Relaxed point defects in TaW3 (Fm-3m)

Each is one defect in a periodic cell, named by the atoms that it adds and removes. Nearby atoms may have rearranged, and its site needn't be the most stable one. Unless it was free, the lattice is the bulk crystal's, which may come from another functional.

Cu in place of one Ta atom (CuTa15W48), relaxed in r2SCAN:
64
Lattice="-6.3897 6.3897 -6.3897 6.3897 6.3897 -6.3897 6.3897 -6.3897 -6.3897" pbc="T T T"
W 4.792 4.792 -14.381
Ta 3.185 3.185 -12.779
W 6.39 3.195 -12.779
W 3.195 6.39 -12.779
W 1.582 1.582 -11.197
W 4.788 1.598 -11.181
W 7.991 1.598 -11.181
W 1.598 4.788 -11.181
W 4.792 4.792 -11.178
W 1.598 7.991 -11.181
W 0 0 -9.615
Ta 3.185 0 -9.595
W 6.39 0 -9.585
Ta 9.595 0 -9.595
Ta 0 3.185 -9.595
W 3.195 3.195 -9.585
Ta 6.39 3.205 -9.574
W 0 6.39 -9.585
Ta 3.205 6.39 -9.574
Ta 0 9.595 -9.595
W 1.598 -1.598 -7.991
W 4.792 -1.601 -7.988
W 7.988 -1.601 -7.988
W -1.598 1.598 -7.991
W 1.598 1.598 -7.991
W 4.792 1.601 -7.988
W 7.988 1.601 -7.988
W -1.601 4.792 -7.988
W 1.601 4.792 -7.988
W 4.807 4.807 -7.972
W -1.601 7.988 -7.988
W 1.601 7.988 -7.988
Ta 3.205 -3.205 -6.39
W 6.39 -3.225 -6.39
Ta 0 0 -6.39
W 3.195 0 -6.39
Ta 6.39 0 -6.39
Ta -3.205 3.205 -6.39
W 0 3.195 -6.39
Ta 3.205 3.205 -6.39
W 6.39 3.225 -6.39
W -3.225 6.39 -6.39
Ta 0 6.39 -6.39
W 3.225 6.39 -6.39
W 4.807 -4.807 -4.807
W 1.598 -1.598 -4.788
W 4.792 -1.601 -4.792
W -1.598 1.598 -4.788
W 1.598 1.598 -4.788
W 4.792 1.601 -4.792
W -4.807 4.807 -4.807
W -1.601 4.792 -4.792
W 1.601 4.792 -4.792
W 4.807 4.807 -4.807
W 3.195 -3.195 -3.195
W 0 0 -3.164
Ta 3.185 0 -3.185
W -3.195 3.195 -3.195
Ta 0 3.185 -3.185
W 3.195 3.195 -3.195
W 1.582 -1.582 -1.582
W -1.582 1.582 -1.582
W 1.582 1.582 -1.582
Cu 0 0 0

Cu in place of one W atom (CuTa16W47), relaxed in r2SCAN:
64
Lattice="-6.3897 6.3897 -6.3897 6.3897 6.3897 -6.3897 6.3897 -6.3897 -6.3897" pbc="T T T"
W 4.798 4.798 -17.575
W 3.196 3.196 -15.968
W 6.383 6.383 -15.967
W 1.597 1.597 -14.359
W 4.787 1.6 -14.371
W 1.6 4.787 -14.371
W 4.792 4.792 -14.376
Ta 0.021 0.021 -12.759
Ta 3.174 3.174 -12.759
W 6.384 3.196 -12.781
Ta 9.584 3.195 -12.779
W 3.196 6.384 -12.781
Ta 3.195 9.584 -12.779
W 1.597 -1.58 -11.182
W 4.787 -1.592 -11.179
W -1.58 1.597 -11.182
Cu 1.597 1.597 -11.182
W 4.775 1.597 -11.182
W 7.987 1.597 -11.182
W -1.592 4.787 -11.179
W 1.597 4.775 -11.182
W 4.787 4.787 -11.185
W 1.597 7.987 -11.182
W 3.196 -3.189 -9.583
Ta 3.174 0.021 -9.605
W 6.384 -0.001 -9.583
Ta 9.584 0 -9.585
W -3.189 3.196 -9.583
Ta 0.021 3.174 -9.605
W 3.202 3.202 -9.577
Ta 6.391 3.195 -9.585
W -0.001 6.384 -9.583
Ta 3.195 6.391 -9.585
W 6.388 6.388 -9.579
Ta 0 9.584 -9.585
W 4.798 -4.795 -7.981
W 1.6 -1.592 -7.993
W 4.792 -1.597 -7.987
W -1.592 1.6 -7.993
W 1.597 1.597 -8.005
W 4.787 1.595 -7.993
W 7.987 1.597 -7.987
W -4.795 4.798 -7.981
W -1.597 4.792 -7.987
W 1.595 4.787 -7.993
W 4.793 4.793 -7.987
W 1.597 7.987 -7.987
W 6.383 -3.188 -6.397
Ta 0 0 -6.389
W 3.196 -0.001 -6.395
Ta 6.39 0.001 -6.389
W -0.001 3.196 -6.395
Ta 3.195 3.195 -6.389
W 6.388 3.201 -6.391
W -3.188 6.383 -6.397
Ta 0.001 6.39 -6.389
W 3.201 6.388 -6.391
W 1.597 -1.597 -4.792
W -1.597 1.597 -4.792
W 1.597 1.597 -4.792
W 4.792 1.597 -4.792
W 1.597 4.792 -4.792
Ta 3.195 0 -3.196
Ta 0 3.195 -3.196
